Relaxed structures: P42/mnm RuO2(100) on F-43m InAs(110)

2 cells of RuO2(100) on 1 of InAs(110), with [010] along [1-10]; the film is strained by −2.1% and −3.7% in the plane and +3.9% along its normal. The learned potential PET-MAD placed the film on the substrate, for up to three pairs of terminations. DFT then relaxed up to 6 Å on each side of the interface, with the rest of the substrate held and the rest of the film rigid, and the same atoms of each slab alone.

The interface (11 As, 11 In, 24 O and 12 Ru atoms), relaxed in r2SCAN+rVV10:
58
Lattice="4.3047 0 0 0 6.0877 0 0 0 50.4" pbc="T T F"
As 2.158 1.722 6.956
In 0.003 0.433 7.688
In 2.162 3.034 9.267
As 0.009 4.554 9.39
In 0.003 0.021 11.542
As 2.156 1.553 11.483
In 2.152 3.044 13.659
As 0 4.566 13.659
In 0 0 15.811
As 2.152 1.522 15.811
In 2.152 3.044 17.964
As 0 4.566 17.964
In 0 0 20.116
As 2.152 1.522 20.116
In 2.152 3.044 22.268
As 0 4.566 22.268
As 2.156 1.494 24.391
In 0.003 6.08 24.427
In 2.203 3.069 26.471
As 0.046 4.605 26.61
As 2.916 2.072 28.908
In 3.959 5.138 29.212
O 1.31 2.044 29.81
O 1.614 5.092 29.903
Ru 2.422 0.601 30.87
Ru 2.429 3.493 30.865
O 3.33 5.087 31.734
O 3.364 2.047 31.797
O 1.18 0.512 32.369
O 1.179 3.577 32.367
Ru 0.306 2.046 33.218
Ru 0.297 5.087 33.213
O 3.718 0.521 34.1
O 3.717 3.568 34.101
O 1.565 2.045 34.663
O 1.56 5.088 34.662
Ru 2.437 0.524 35.546
Ru 2.436 3.566 35.547
O 3.299 2.044 36.444
O 3.299 5.088 36.444
O 1.145 0.526 36.958
O 1.145 3.57 36.958
Ru 0.301 2.038 37.864
Ru 0.301 5.082 37.864
O 3.734 0.516 38.735
O 3.734 3.56 38.735
O 1.583 2.04 39.316
O 1.583 5.084 39.316
Ru 2.468 0.518 40.195
Ru 2.468 3.562 40.195
O 3.365 2.04 41.056
O 3.365 5.084 41.056
O 1.225 0.517 41.678
O 1.225 3.561 41.678
Ru 0.241 2.036 42.521
Ru 0.241 5.08 42.521
O 3.94 0.514 43.452
O 3.94 3.558 43.452

The strained slab of P42/mnm RuO2(100) alone (24 O and 12 Ru atoms), relaxed in r2SCAN+rVV10:
36
Lattice="4.3047 0 0 0 6.0877 0 0 0 26.88" pbc="T T F"
O 1.807 2.033 6.657
O 1.807 5.077 6.658
Ru 2.362 0.511 7.624
Ru 2.362 3.555 7.624
O 3.354 2.033 8.46
O 3.354 5.077 8.46
O 1.185 0.511 9.09
O 1.184 3.555 9.09
Ru 0.289 2.033 9.951
Ru 0.289 5.077 9.951
O 3.691 0.511 10.816
O 3.691 3.555 10.816
O 1.537 2.034 11.41
O 1.537 5.077 11.41
Ru 2.413 0.512 12.284
Ru 2.413 3.556 12.284
O 3.282 2.033 13.179
O 3.282 5.077 13.179
O 1.127 0.515 13.693
O 1.127 3.559 13.693
Ru 0.283 2.027 14.599
Ru 0.283 5.071 14.599
O 3.717 0.505 15.47
O 3.717 3.549 15.47
O 1.566 2.029 16.051
O 1.566 5.073 16.051
Ru 2.45 0.507 16.93
Ru 2.45 3.551 16.93
O 3.347 2.029 17.791
O 3.347 5.073 17.791
O 1.208 0.506 18.413
O 1.208 3.55 18.413
Ru 0.224 2.025 19.256
Ru 0.224 5.069 19.256
O 3.922 0.503 20.187
O 3.922 3.547 20.187
